Relaxed structures: Pm-3m TmIn3(111) on R3m InSe(0001)

3 cells of TmIn3(111) on 7 of InSe(0001), with [11-2] along [41-50]; the film is strained by −4.6% and −4.6% in the plane and +2.9% along its normal. The learned potential PET-MAD placed the film on the substrate, for up to three pairs of terminations. DFT then relaxed up to 6 Å on each side of the interface, with the rest of the substrate held and the rest of the film rigid, and the same atoms of each slab alone.

The interface (87 In, 42 Se and 15 Tm atoms), relaxed in r2SCAN+rVV10:
144
Lattice="-2.011 10.4495 0 -8.044 -6.9663 0 0 0 50.4" pbc="T T F"
Se -8.039 -6.96 7.013
Se -6.028 -3.477 7.013
Se -8.039 0.006 7.013
Se -4.017 0.006 7.013
Se -6.028 3.489 7.013
Se -2.006 3.489 7.013
Se -4.017 6.972 7.013
In -8.039 -4.638 8.286
In -6.028 -1.155 8.286
In -2.006 -1.155 8.286
In -8.039 2.328 8.286
In -4.017 2.328 8.286
In -6.028 5.812 8.286
In -2.006 5.812 8.286
In -8.044 -4.644 11.082
In -6.033 -1.161 11.082
In -2.011 -1.161 11.082
In -8.044 2.322 11.082
In -4.022 2.322 11.082
In -6.033 5.805 11.082
In -2.011 5.805 11.082
Se -6.033 -3.483 12.352
Se -8.044 0 12.352
Se -4.022 0 12.352
Se 0 0 12.352
Se -6.033 3.483 12.352
Se -2.011 3.483 12.352
Se -4.022 6.966 12.352
Se -8.044 -4.644 15.456
Se -6.033 -1.161 15.456
Se -2.011 -1.161 15.456
Se -8.044 2.322 15.456
Se -4.022 2.322 15.456
Se -6.033 5.805 15.456
Se -2.011 5.805 15.456
In -8.044 -2.322 16.726
In -4.022 -2.322 16.726
In -6.033 1.161 16.726
In -2.011 1.161 16.726
In -8.044 4.644 16.726
In -4.022 4.644 16.726
In -2.011 8.127 16.726
In -8.044 -2.322 19.514
In -4.022 -2.322 19.514
In -6.033 1.161 19.514
In -2.011 1.161 19.514
In -8.044 4.644 19.514
In -4.022 4.644 19.514
In -2.011 8.127 19.514
Se -8.044 -4.644 20.784
Se -6.033 -1.161 20.784
Se -2.011 -1.161 20.784
Se -8.044 2.322 20.784
Se -4.022 2.322 20.784
Se -6.033 5.805 20.784
Se -2.011 5.805 20.784
Se -8.044 -2.322 23.889
Se -4.022 -2.322 23.889
Se -6.033 1.161 23.889
Se -2.011 1.161 23.889
Se -8.044 4.644 23.889
Se -4.022 4.644 23.889
Se -2.011 8.127 23.889
In -8.041 -0.002 25.123
In -0.004 -0.001 25.124
In -6.033 3.489 25.12
In -6.036 -3.476 25.15
In -4.015 -0.001 25.151
In -2.01 3.483 25.214
In -4.027 6.959 25.15
In -6.049 -3.416 27.942
In -8.015 -0.036 27.881
In -3.931 -0.014 27.946
In -0.018 -0.007 27.882
In -6.006 3.501 27.875
In -4.051 6.905 27.945
In -1.997 3.474 28.134
Se -6.014 1.169 29.125
Se -8.045 4.639 29.118
Se -1.987 8.107 29.133
Se -4.007 -2.329 29.24
Se -7.987 -2.242 29.396
Se -1.943 1.075 29.4
Se -4.109 4.629 29.384
In -9.353 1.116 32.193
In -6.318 1.681 32.189
In -8.337 4.014 32.173
In -8.304 -4.142 32.332
In -5.311 -3.553 32.26
In -4.351 -0.639 32.252
In -3.348 2.276 32.339
In -2.301 5.201 32.318
In -4.295 7.516 32.264
Tm -7.361 -1.244 32.473
Tm -1.331 -0.017 32.467
Tm -5.294 4.601 32.464
In -7.024 5.172 35.038
In -7.987 -5.862 35.089
In -6.987 -2.975 35.1
In -9.024 -0.619 35.073
In -5.981 -0.04 35.069
In -3.005 0.527 35.077
In -4.993 2.84 35.092
In -3.967 5.77 35.097
In -2.967 8.643 35.071
Tm -3.977 -2.379 35.197
Tm -7.995 2.264 35.226
Tm -1.964 3.427 35.189
Tm -6.65 -4.702 37.828
In -8.662 -2.379 37.829
In -5.644 -1.801 37.826
In -2.629 -1.218 37.829
In -7.655 0.523 37.829
Tm -4.639 1.103 37.828
In -1.622 1.685 37.829
In -9.666 2.843 37.826
In -6.651 3.427 37.829
In -3.633 4.004 37.826
In -5.644 6.329 37.829
Tm -2.628 6.908 37.828
Tm -7.32 -1.223 40.472
Tm -1.287 -0.062 40.472
Tm -5.309 4.582 40.472
In -8.314 -4.13 40.577
In -5.327 -3.556 40.578
In -4.311 -0.622 40.582
In -9.349 1.088 40.578
In -6.303 1.675 40.577
In -3.315 2.249 40.578
In -8.333 4.022 40.582
In -2.3 5.183 40.582
In -4.292 7.48 40.577
Tm -3.972 -2.385 43.158
Tm -7.994 2.26 43.158
Tm -1.961 3.421 43.158
In -7.998 -5.87 43.448
In -6.984 -2.971 43.445
In -9 -0.645 43.446
In -5.987 -0.064 43.448
In -2.967 0.516 43.446
In -4.973 2.834 43.445
In -6.989 5.16 43.446
In -3.976 5.741 43.448
In -2.962 8.64 43.445

The strained slab of Pm-3m TmIn3(111) alone (45 In and 15 Tm atoms), relaxed in r2SCAN+rVV10:
60
Lattice="-2.011 10.4495 0 -8.044 -6.9663 0 0 0 25.6" pbc="T T F"
In -5.322 -3.53 7.133
In -4.321 -0.64 7.131
In -9.344 1.114 7.134
In -3.311 2.276 7.134
In -8.343 4.005 7.131
In -2.31 5.165 7.132
In -8.326 -4.122 7.158
In -6.315 1.683 7.155
In -4.305 7.488 7.155
Tm -7.348 -1.21 7.579
Tm -1.315 -0.049 7.579
Tm -5.337 4.595 7.579
In -9.065 -0.614 10.048
In -3.032 0.547 10.047
In -7.054 5.191 10.047
In -8 -5.837 10.088
In -7.008 -2.976 10.088
In -5.989 -0.031 10.087
In -4.997 2.83 10.087
In -3.978 5.774 10.087
In -2.986 8.635 10.087
Tm -3.991 -2.371 10.161
Tm -8.013 2.273 10.161
Tm -1.98 3.434 10.161
Tm -6.663 -4.696 12.813
In -8.675 -2.373 12.815
In -5.657 -1.795 12.812
In -2.643 -1.211 12.815
In -7.669 0.53 12.815
Tm -4.652 1.109 12.813
In -1.636 1.691 12.815
In -9.679 2.85 12.812
In -6.665 3.433 12.815
In -3.646 4.011 12.812
In -5.658 6.335 12.815
Tm -2.641 6.915 12.813
Tm -7.334 -1.217 15.457
Tm -1.3 -0.056 15.457
Tm -5.322 4.588 15.457
In -8.328 -4.124 15.562
In -5.34 -3.55 15.564
In -4.324 -0.616 15.568
In -9.362 1.095 15.564
In -6.317 1.681 15.562
In -3.329 2.256 15.564
In -8.346 4.028 15.568
In -2.313 5.189 15.568
In -4.306 7.486 15.562
Tm -3.986 -2.378 18.144
Tm -8.008 2.266 18.144
Tm -1.975 3.427 18.144
In -8.011 -5.863 18.434
In -6.998 -2.965 18.431
In -9.014 -0.639 18.432
In -6 -0.058 18.434
In -2.981 0.522 18.432
In -4.987 2.841 18.431
In -7.003 5.167 18.432
In -3.99 5.747 18.434
In -2.976 8.646 18.431
